Relaxed surfaces of CsAs3Zr4O16 (P-42m)

Miller indices refer to the conventional cell with roughly a = 8.4 Å, c = 8.4 Å. A slab's termination, or an adsorbate's site, needn't be the most stable one. Unless it was free, the lattice is the bulk crystal's, which may come from another functional.

A (001) slab (12 As, 4 Cs, 64 O and 16 Zr atoms), relaxed in r2SCAN:
96
Lattice="8.3268 0 0 0 16.6536 0 0 0 33.2717" pbc="T T F"
As 0 0 8.102
O 0.951 0.944 9.109
O 7.376 15.71 9.109
O 7.819 7.827 9.37
O 0.507 8.826 9.37
Zr 1.124 1.149 11.245
Zr 7.219 7.241 11.196
Zr 1.108 9.413 11.196
Zr 7.203 15.505 11.245
O 7.387 0.937 11.431
O 3.206 1.005 11.402
O 0.996 3.213 11.423
O 7.305 5.118 11.402
O 5.113 7.315 11.419
O 3.214 9.338 11.419
O 1.022 11.535 11.402
O 7.331 13.441 11.423
O 5.121 15.648 11.402
O 0.94 15.717 11.431
O 0.965 7.353 11.555
O 7.362 9.3 11.555
As 4.163 0 12.36
As 8.314 4.19 12.374
Cs 4.169 4.301 12.432
As 4.163 8.327 12.381
Cs 4.158 12.352 12.432
As 0.012 12.464 12.374
O 0.939 0.943 13.318
O 5.116 1.007 13.318
O 7.303 3.206 13.313
O 1.024 13.448 13.313
O 3.21 15.646 13.318
O 7.388 15.711 13.318
O 0.999 5.099 13.362
O 3.224 7.311 13.353
O 7.386 7.391 13.378
O 0.94 9.263 13.378
O 5.103 9.343 13.353
O 7.328 11.555 13.362
Zr 7.181 1.155 13.582
Zr 1.136 7.203 13.62
Zr 7.191 9.451 13.62
Zr 1.146 15.499 13.582
O 7.362 0.961 15.604
O 0.965 15.692 15.604
O 0.969 7.354 15.699
O 7.358 9.3 15.699
As 0 0 16.609
As 0 8.327 16.663
O 0.969 0.973 17.572
O 7.358 15.681 17.572
O 7.362 7.365 17.667
O 0.965 9.288 17.667
Zr 1.136 1.124 19.652
Zr 7.181 7.172 19.689
Zr 1.146 9.482 19.689
Zr 7.191 15.53 19.652
O 7.386 0.936 19.894
O 3.224 1.016 19.919
O 0.999 3.228 19.91
O 7.328 13.426 19.91
O 5.103 15.638 19.919
O 0.94 15.718 19.894
O 7.303 5.121 19.959
O 5.116 7.32 19.953
O 0.939 7.384 19.954
O 3.21 9.334 19.953
O 7.388 9.269 19.954
O 1.024 11.533 19.959
Cs 4.169 4.026 20.84
Cs 4.158 12.628 20.84
As 4.163 0 20.89
As 8.314 4.137 20.898
As 4.163 8.327 20.911
As 0.012 12.517 20.898
O 0.965 0.974 21.717
O 7.362 15.68 21.717
O 0.996 5.114 21.849
O 7.387 7.39 21.841
O 0.94 9.263 21.841
O 7.331 11.539 21.849
O 5.113 1.011 21.852
O 7.305 3.209 21.869
O 3.206 7.321 21.87
O 5.121 9.332 21.87
O 1.022 13.445 21.869
O 3.214 15.642 21.852
Zr 1.124 7.178 22.026
Zr 7.203 9.476 22.026
Zr 7.219 1.086 22.076
Zr 1.108 15.568 22.076
O 7.819 0.5 23.902
O 0.507 16.154 23.902
O 0.951 7.383 24.163
O 7.376 9.271 24.163
As 0 8.327 25.17

A (001) slab (6 As, 2 Cs, 32 O and 8 Zr atoms), relaxed in r2SCAN with the first 18 atoms held:
48
Lattice="8.3268 0 0 0 8.3268 0 0 0 32.2878" pbc="T T F"
As 4.163 0 12.413
As 0 4.163 12.413
Cs 4.163 4.163 12.413
O 7.387 0.94 13.355
O 3.21 1.013 13.365
O 1.013 3.21 13.365
O 7.313 5.117 13.365
O 5.117 7.313 13.365
O 0.94 7.387 13.355
Zr 1.133 1.133 13.605
Zr 7.194 7.194 13.605
O 0.967 0.967 15.652
O 7.36 7.36 15.652
As 0 0 16.636
O 7.36 0.967 17.62
O 0.967 7.36 17.62
Zr 7.194 1.133 19.667
Zr 1.133 7.194 19.667
As 0 0 8.116
O 7.375 0.952 9.159
O 0.952 7.375 9.159
Zr 7.195 1.131 11.238
Zr 1.131 7.195 11.238
O 5.115 1.009 11.448
O 7.318 3.212 11.448
O 1.009 5.115 11.448
O 3.212 7.318 11.448
O 0.939 0.939 11.458
O 7.387 7.387 11.458
O 0.942 0.942 19.911
O 5.108 1.01 19.925
O 7.317 3.219 19.925
O 1.01 5.108 19.925
O 3.219 7.317 19.925
O 7.385 7.385 19.911
As 4.163 0 20.895
As 0 4.163 20.895
Cs 4.163 4.163 21.031
O 7.365 0.962 21.735
O 0.962 7.365 21.735
O 3.205 1.003 21.86
O 1.003 3.205 21.86
O 7.323 5.122 21.86
O 5.122 7.323 21.86
Zr 1.108 1.108 22.055
Zr 7.219 7.219 22.055
O 0.489 0.489 23.934
O 7.838 7.838 23.934

A (100) slab (6 As, 2 Cs, 32 O and 8 Zr atoms), relaxed in r2SCAN with the first 20 atoms held:
48
Lattice="8.3268 0 0 0 8.4458 0 0 0 33.0336" pbc="T T F"
As 4.163 0 13.307
As 0 4.223 13.307
O 7.387 0.942 14.247
O 0.94 7.504 14.247
O 3.21 0.952 14.32
O 0.967 3.239 14.273
O 7.36 5.207 14.273
O 5.117 7.493 14.32
Zr 1.133 1.192 14.44
Zr 7.194 7.254 14.44
O 1.013 0.952 16.517
O 7.313 7.493 16.517
As 0 0 17.47
Cs 4.163 0 17.47
O 7.313 0.952 18.424
O 1.013 7.493 18.424
Zr 7.194 1.192 20.501
Zr 1.133 7.254 20.501
O 5.117 0.952 20.62
O 3.21 7.493 20.62
O 6.739 6.873 8.933
As 7.9 8.023 9.183
O 7.286 0.899 10.123
O 0.888 7.393 10.123
Cs 5.337 5.403 10.931
Zr 7.186 1.175 12.147
Zr 1.151 7.282 12.147
O 5.119 0.975 12.329
O 7.331 3.268 12.322
O 0.956 5.209 12.331
O 3.238 7.433 12.321
O 0.937 0.933 12.362
O 7.36 7.483 12.356
O 7.373 3.251 20.734
O 0.943 0.922 20.768
O 0.972 5.193 20.757
O 7.402 7.496 20.765
As 4.157 0.008 21.659
As 8.321 4.225 21.744
O 7.315 0.998 22.499
O 1.039 7.413 22.537
O 3.143 0.94 22.631
O 0.888 3.18 22.735
O 7.4 5.275 22.702
O 5.164 7.534 22.655
Zr 7.234 7.352 22.849
Zr 1.07 1.105 22.853
O 0.169 8.273 24.311

A (101) slab (6 As, 2 Cs, 32 O and 8 Zr atoms), relaxed in r2SCAN with the first 19 atoms held:
48
Lattice="8.3268 0 0 0 11.8604 0 0 0 28.1792" pbc="T T F"
O 0.967 1.796 12.483
As 0 3.175 12.485
O 0.967 4.555 12.488
O 1.013 7.758 12.495
As 0 9.106 12.485
Cs 4.163 9.106 12.485
O 1.013 10.453 12.475
Zr 1.133 6.129 13.807
O 7.313 9.115 13.833
O 7.36 3.197 13.864
O 3.21 6.216 14.06
O 7.387 6.172 14.12
Zr 7.194 4.539 15.42
O 0.94 7.513 15.442
O 5.117 7.572 15.397
O 5.117 4.793 15.503
O 0.94 4.852 15.458
As 4.163 6.183 15.45
Zr 7.194 7.827 15.48
O 7.323 0.208 8.243
Zr 7.617 1.759 9.489
Zr 7.616 10.548 9.494
O 5.228 1.698 9.613
O 1.166 1.592 9.702
O 5.232 10.649 9.712
O 1.16 10.668 9.723
As 4.677 0.265 10.139
O 7.526 0.222 10.839
O 7.409 3.116 11.048
O 7.358 9.16 11.077
Zr 1.336 0.238 11.254
O 3.503 0.22 11.285
O 3.181 6.227 16.804
O 7.393 6.206 16.772
O 7.487 3.131 16.905
O 7.482 9.297 16.885
O 1.735 1.973 17.025
O 1.728 10.451 17.01
Zr 1.143 6.208 17.133
As 0.568 2.909 17.827
As 0.563 9.52 17.818
O 1.078 4.462 18.278
O 1.063 7.964 18.268
Zr 1.691 0.285 18.352
O 0.265 1.832 19.106
O 0.251 10.597 19.091
O 3.206 0.274 19.307
Cs 5.982 0.319 19.707

A (210) slab (9 As, 3 Cs, 48 O and 12 Zr atoms), relaxed in r2SCAN with the first 24 atoms held:
72
Lattice="8.4458 0 0 0 18.6193 0 0 0 26.8198" pbc="T T F"
O 3.239 10.739 11.95
O 7.504 10.751 11.914
O 7.493 1.382 11.959
O 0.952 6.142 12.035
Zr 1.192 10.665 12.173
As 0 7.448 12.515
Cs 0 16.757 12.515
Zr 1.192 4.23 12.857
O 0.952 8.754 12.995
O 7.504 4.144 13.116
O 3.239 4.156 13.08
O 7.493 13.514 13.071
O 7.493 7.048 13.848
Zr 7.254 2.204 13.87
O 5.207 2.427 13.945
O 0.942 2.463 13.957
O 0.952 11.701 13.977
As 4.223 3.724 14.377
As 0 13.034 14.377
O 0.942 4.985 14.797
O 5.207 5.021 14.809
O 0.952 14.366 14.776
O 7.493 0.4 14.906
Zr 7.254 5.244 14.883
O 2.153 18.143 7.389
O 8.009 16.193 7.97
O 7.424 8.595 8.397
O 0.94 13.744 8.394
Zr 0.874 17.796 8.555
Cs 7.725 5.682 8.968
As 0.186 15.079 9.087
O 3.204 11.602 9.341
Zr 1.155 11.865 9.277
O 7.54 11.648 9.378
O 7.212 2.834 9.528
O 0.539 0.721 9.843
O 1.316 16.144 9.829
Zr 7.28 9.578 9.973
O 5.203 9.881 10.163
O 0.968 10.005 10.202
O 7.518 14.543 10.238
As 8.216 2.064 10.564
As 4.208 11.142 10.623
O 0.97 3.15 11.146
O 0.977 12.515 11.098
O 5.156 12.475 11.061
O 7.492 7.851 11.198
Zr 7.17 12.669 11.2
O 7.308 12.408 15.459
O 3.216 3.204 15.619
O 7.574 3.306 15.662
Zr 1.191 2.902 15.946
O 0.808 17.118 15.948
Cs 8.335 9.421 16.19
As 8.317 18.464 16.268
As 1.202 5.881 16.446
O 2.231 7.116 16.43
O 7.986 6.256 16.547
O 7.218 15.203 16.556
O 0.874 1.106 16.808
Zr 0.919 15.129 16.91
O 1.415 4.451 17.317
Zr 7.003 12.898 17.408
O 7.095 18.15 17.392
O 2.968 15.141 17.528
O 0.471 13.349 17.602
O 6.773 11.204 18.07
Zr 6.757 16.277 18.1
O 5.538 14.209 18.304
O 0.126 15.981 18.625
As 4.062 15.031 18.835
O 4.85 16.542 19.052

A (100) slab (12 As, 4 Cs, 64 O and 16 Zr atoms), relaxed in r2SCAN with the first 40 atoms held:
96
Lattice="11.8604 0 0 0.1683 11.8592 0 0 0 33.0336" pbc="T T F"
As 3.007 2.965 13.307
As 8.937 2.965 13.307
As 3.091 8.894 13.307
As 9.022 8.894 13.307
O 11.871 1.33 14.247
O 6.004 4.599 14.247
O 6.025 7.26 14.247
O 0.157 10.529 14.247
O 2.985 1.586 14.273
O 8.928 1.617 14.32
O 3.029 4.344 14.273
O 8.946 4.312 14.32
O 3.082 7.547 14.32
O 9 7.515 14.273
O 3.1 10.242 14.32
O 9.044 10.273 14.273
Zr 1.644 0.03 14.44
Zr 4.37 5.9 14.44
Zr 7.658 5.96 14.44
Zr 10.385 11.829 14.44
O 10.471 0.053 16.517
O 7.404 5.877 16.517
O 4.625 5.983 16.517
O 1.558 11.806 16.517
As 0 0 17.47
Cs 8.937 2.965 17.47
As 6.014 5.93 17.47
Cs 3.091 8.894 17.47
O 11.827 1.39 18.424
O 6.048 4.539 18.424
O 5.981 7.32 18.424
O 0.202 10.469 18.424
Zr 0.053 1.643 20.501
Zr 5.961 4.286 20.501
Zr 6.068 7.573 20.501
Zr 11.975 10.216 20.501
O 7.59 2.975 20.62
O 10.285 2.955 20.62
O 1.744 8.905 20.62
O 4.439 8.884 20.62
O 1.451 0.031 8.232
O 10.578 11.828 8.232
As 0 0 8.996
As 6.014 5.93 9.052
Cs 8.52 0.71 10.115
O 6.037 4.584 10.054
O 5.991 7.276 10.054
Cs 3.509 11.149 10.115
O 11.804 1.34 10.154
O 0.225 10.519 10.154
Zr 0.051 1.647 12.109
Zr 11.977 10.212 12.109
Zr 5.974 4.291 12.194
Zr 6.055 7.568 12.194
O 7.553 2.945 12.33
O 10.258 2.94 12.28
O 1.66 2.962 12.307
O 4.404 2.961 12.342
O 1.771 8.919 12.28
O 4.476 8.915 12.33
O 7.625 8.899 12.342
O 10.368 8.897 12.307
O 10.501 0.005 12.365
O 4.688 5.939 12.36
O 7.341 5.921 12.36
O 1.528 11.854 12.365
O 10.494 0.01 20.682
O 1.605 2.915 20.749
O 4.348 2.943 20.697
O 4.694 5.938 20.702
O 7.335 5.921 20.702
O 7.681 8.917 20.697
O 10.424 8.944 20.749
O 1.535 11.849 20.682
As 8.928 3.022 21.642
As 3.101 8.837 21.642
As 3.013 2.995 21.707
As 9.016 8.864 21.707
O 6.01 4.55 22.517
O 6.019 7.309 22.517
Zr 10.17 0.007 22.626
O 11.868 1.282 22.599
O 8.949 1.613 22.598
O 8.976 4.345 22.645
O 3.053 7.514 22.645
O 3.079 10.246 22.598
O 0.161 10.577 22.599
Zr 1.858 11.852 22.626
O 2.946 1.578 22.659
O 3.017 4.339 22.692
O 9.011 7.52 22.692
O 9.083 10.281 22.659
Zr 4.439 5.919 22.855
Zr 7.59 5.94 22.855
O 5.305 5.93 24.666
O 6.724 5.929 24.666
